Relaxed point defects in Ru3ZnAl5 (Fdd2)

Each is one defect in a periodic cell, named by the atoms that it adds and removes. Nearby atoms may have rearranged, and its site needn't be the most stable one. Unless it was free, the lattice is the bulk crystal's, which may come from another functional.

One Ru vacancy (Al50Ru29Zn10), relaxed in r2SCAN:
89
Lattice="4.4372 -6.9811 7.9658 4.4372 6.9811 7.9658 -13.3115 27.9244 -3.9829" pbc="T T T"
Zn -8.879 20.938 -1.379
Al -11.084 24.448 -0.682
Al -11.156 29.082 -0.601
Ru -4.394 11.597 0.009
Ru -8.93 23.301 -0.013
Al -6.679 15.156 0.631
Al -6.621 19.752 0.629
Al -4.434 13.966 1.305
Al -8.868 20.901 1.269
Al -8.82 25.608 1.383
Al 0.007 2.197 1.471
Ru -2.153 5.876 1.983
Ru -2.218 10.478 1.96
Ru -6.659 17.455 1.962
Ru -6.722 22.103 2.003
Al -8.951 23.16 2.544
Al 0.009 4.669 2.612
Al -4.413 11.655 2.616
Al -4.459 16.28 2.622
Zn -8.852 27.957 2.608
Al -6.652 24.461 3.313
Al -2.267 8.177 3.38
Al -2.175 12.774 3.387
Al -6.61 19.76 3.383
Ru -4.428 13.97 3.938
Ru -0.038 2.363 4.007
Ru -0.002 6.994 3.964
Ru -4.391 18.578 3.985
Ru -8.873 20.943 3.951
Al 2.245 -1.187 4.648
Zn 2.216 3.489 4.607
Zn -2.211 10.469 4.616
Al -2.234 15.146 4.614
Zn -6.655 17.455 4.613
Al -6.658 22.125 4.593
Al -6.614 26.745 4.59
Al -4.436 20.941 5.295
Al 0.052 4.671 5.374
Al -0.053 9.282 5.387
Al -4.375 11.648 5.365
Al -4.487 16.269 5.363
Ru -2.219 17.452 5.944
Ru -6.695 24.435 5.897
Ru 2.194 1.094 6.001
Ru 2.263 5.859 5.975
Ru -2.268 8.103 5.984
Ru -2.175 12.841 5.982
Ru -6.611 19.823 5.988
Ru -6.715 29.024 5.97
Zn -0.007 6.973 6.612
Al 0.004 11.644 6.607
Al -0.02 16.272 6.612
Al -4.414 18.633 6.596
Al -4.469 23.254 6.601
Al 2.22 3.496 7.285
Al -2.229 10.468 7.278
Al -6.617 26.734 7.342
Al 2.226 -1.199 7.399
Al 2.146 8.164 7.376
Al -2.274 15.145 7.358
Al -2.17 19.764 7.364
Ru -0.011 13.971 7.948
Ru -4.438 20.948 7.942
Ru 4.392 2.369 7.977
Ru -0.041 9.353 7.976
Ru -4.4 25.56 7.963
Al 2.178 1.189 8.588
Al 2.243 5.803 8.596
Zn 2.279 10.49 8.588
Zn -2.224 17.462 8.604
Al 4.491 4.673 9.35
Al -4.491 23.277 9.342
Al 4.39 0.1 9.356
Al 0.068 11.648 9.352
Al -0.057 16.28 9.357
Ru 2.187 8.141 9.953
Ru -2.194 19.825 9.991
Al 4.419 2.358 10.624
Zn 4.425 6.935 10.618
Zn -0.01 13.964 10.593
Al -4.416 25.615 10.591
Al 2.218 10.481 11.253
Al -2.263 22.125 11.346
Ru 4.489 4.614 11.969
Ru -0.045 16.33 11.957
Al 6.64 1.167 12.58
Al 2.238 12.785 12.587
Al 4.439 6.981 13.273
Ru 6.676 3.485 13.94

One Zn vacancy (Al50Ru30Zn9), relaxed in r2SCAN:
89
Lattice="4.4372 -6.9811 7.9658 4.4372 6.9811 7.9658 -13.3115 27.9244 -3.9829" pbc="T T T"
Al -8.836 18.629 -2.573
Zn -8.875 20.939 -1.349
Al -11.087 24.42 -0.672
Al -11.257 29.036 -0.652
Ru -4.393 11.59 0.01
Ru -8.916 23.304 0.02
Al -6.677 15.145 0.628
Al -6.629 19.765 0.621
Al -4.444 13.962 1.315
Al -8.869 20.938 1.341
Al -8.819 25.612 1.401
Al -0.046 2.173 1.471
Ru -2.176 5.862 1.995
Ru -2.205 10.486 1.959
Ru -6.655 17.457 1.965
Ru -6.693 22.07 1.997
Al 0.01 4.65 2.602
Al -4.378 11.672 2.646
Al -4.46 16.272 2.625
Zn -8.877 27.922 2.627
Al -8.884 23.257 2.658
Al -2.049 12.854 3.332
Al -6.639 24.445 3.297
Al -2.262 8.174 3.377
Al -6.608 19.76 3.383
Ru -0.048 2.406 4.012
Ru -0.001 6.979 3.954
Ru -4.437 13.962 3.962
Ru -4.399 18.574 3.994
Ru -8.874 20.939 3.96
Ru -8.822 25.55 3.994
Al 2.248 -1.203 4.609
Zn 2.238 3.466 4.595
Zn -2.239 10.498 4.592
Al -2.25 15.164 4.611
Zn -6.687 17.462 4.62
Al -6.668 22.114 4.591
Al -6.636 26.745 4.614
Al -4.434 20.943 5.298
Al 0.049 4.667 5.372
Al -0.052 9.292 5.369
Al -4.499 16.273 5.38
Ru 2.163 1.114 5.95
Ru -6.669 24.417 5.946
Ru 2.26 5.852 5.981
Ru -2.266 8.111 5.978
Ru -2.167 12.848 5.955
Ru -2.226 17.457 5.951
Ru -6.592 19.821 5.991
Ru -6.701 29.042 5.984
Zn -0.001 6.983 6.604
Al 0.024 11.666 6.605
Al -0.03 16.253 6.604
Al -4.42 18.633 6.615
Al -4.492 23.235 6.63
Al 2.21 3.486 7.276
Al -2.227 10.471 7.273
Al 2.273 -1.19 7.362
Al 2.173 8.167 7.375
Al -2.273 15.144 7.363
Al -2.172 19.765 7.367
Al -6.613 26.731 7.363
Ru 0.002 13.961 7.919
Ru -4.439 20.942 7.941
Ru 4.384 2.367 7.97
Ru -0.046 9.356 7.972
Ru -4.393 25.555 7.981
Al 2.196 1.179 8.583
Al 2.229 5.812 8.577
Zn 2.246 10.462 8.609
Zn -2.217 17.454 8.596
Al 4.435 -0.001 9.281
Al 4.481 4.801 9.434
Al 0.056 11.65 9.352
Al -0.044 16.281 9.36
Al -4.479 23.246 9.368
Ru 2.151 8.104 9.976
Ru -2.17 19.822 9.968
Al 4.427 2.328 10.565
Zn 0.003 13.962 10.582
Al -4.42 25.604 10.621
Al 2.21 10.482 11.273
Al -2.269 22.129 11.349
Ru 4.485 4.57 11.978
Ru -0.042 16.332 11.96
Al 6.639 1.168 12.589
Al 2.239 12.789 12.581
Al 4.436 6.977 13.155
Ru 6.662 3.484 13.926

One Al vacancy (Al49Ru30Zn10), relaxed in r2SCAN:
89
Lattice="4.4372 -6.9811 7.9658 4.4372 6.9811 7.9658 -13.3115 27.9244 -3.9829" pbc="T T T"
Zn -8.882 20.947 -1.351
Al -11.079 24.468 -0.646
Al -11.111 29.151 -0.6
Ru -4.405 11.592 0.004
Ru -8.925 23.319 0.004
Al -6.669 15.141 0.622
Al -6.64 19.773 0.642
Al -4.434 13.96 1.312
Al -8.881 20.946 1.331
Al -0.036 2.289 1.378
Al -8.889 25.656 1.359
Ru -2.177 5.855 2.003
Ru -2.229 10.463 1.951
Ru -6.653 17.46 1.964
Ru -6.709 22.073 2.009
Al 0.012 4.66 2.626
Al -4.431 11.641 2.605
Al -4.458 16.27 2.605
Al -8.902 23.278 2.613
Zn -8.861 27.925 2.628
Al -6.662 24.437 3.307
Al -2.266 8.152 3.369
Al -2.191 12.735 3.385
Al -6.619 19.755 3.397
Ru -0.015 2.439 3.945
Ru 0.003 6.979 3.954
Ru -4.43 13.962 3.951
Ru -4.39 18.568 3.985
Ru -8.835 25.555 3.986
Zn 2.244 3.517 4.616
Zn -2.243 10.445 4.613
Zn -6.638 17.446 4.633
Al -6.668 22.12 4.615
Al -6.636 26.755 4.604
Al 2.06 -1.076 4.651
Al -2.066 15.043 4.651
Al -4.425 16.23 5.343
Al -4.438 20.937 5.292
Al 0.056 4.654 5.393
Al -0.056 9.305 5.395
Al -4.395 11.664 5.362
Ru -2.196 17.421 5.943
Ru -6.645 24.437 5.942
Ru 2.227 1.145 5.978
Ru 2.261 5.862 5.988
Ru -2.259 8.099 5.976
Ru -2.22 12.823 5.984
Ru -6.63 19.837 6.01
Ru -6.692 29.052 5.982
Al 0.022 11.817 6.491
Zn 0.001 6.982 6.604
Al -4.408 18.617 6.579
Al -4.428 23.265 6.595
Al 2.18 3.469 7.281
Al -2.175 10.496 7.287
Al 2.276 -1.167 7.382
Al 2.17 8.167 7.378
Al -2.275 15.138 7.387
Al -2.17 19.758 7.36
Al -6.611 26.75 7.357
Ru -4.438 20.941 7.931
Ru 4.399 2.373 7.973
Ru 4.431 6.983 7.969
Ru -0.035 9.344 7.979
Ru -0.001 13.959 7.956
Ru -4.385 25.56 7.973
Al 2.202 1.177 8.595
Al 2.227 5.793 8.595
Zn 2.224 10.47 8.606
Zn -2.243 17.466 8.603
Al 4.44 0.001 9.288
Al 4.479 4.687 9.347
Al 0.052 11.65 9.315
Al -0.063 16.268 9.309
Al -4.471 23.246 9.353
Ru 2.2 8.085 9.996
Ru -2.183 19.82 9.96
Al 4.429 2.318 10.593
Zn -0.01 13.955 10.575
Al -4.432 25.603 10.594
Zn 4.441 6.977 10.745
Al 2.206 10.439 11.297
Al -2.259 22.132 11.347
Ru 4.454 4.535 11.913
Ru -0.049 16.322 11.942
Al 6.63 1.188 12.582
Al 2.244 12.774 12.58
Ru 6.632 3.522 13.914
Al 4.419 9.123 14.454
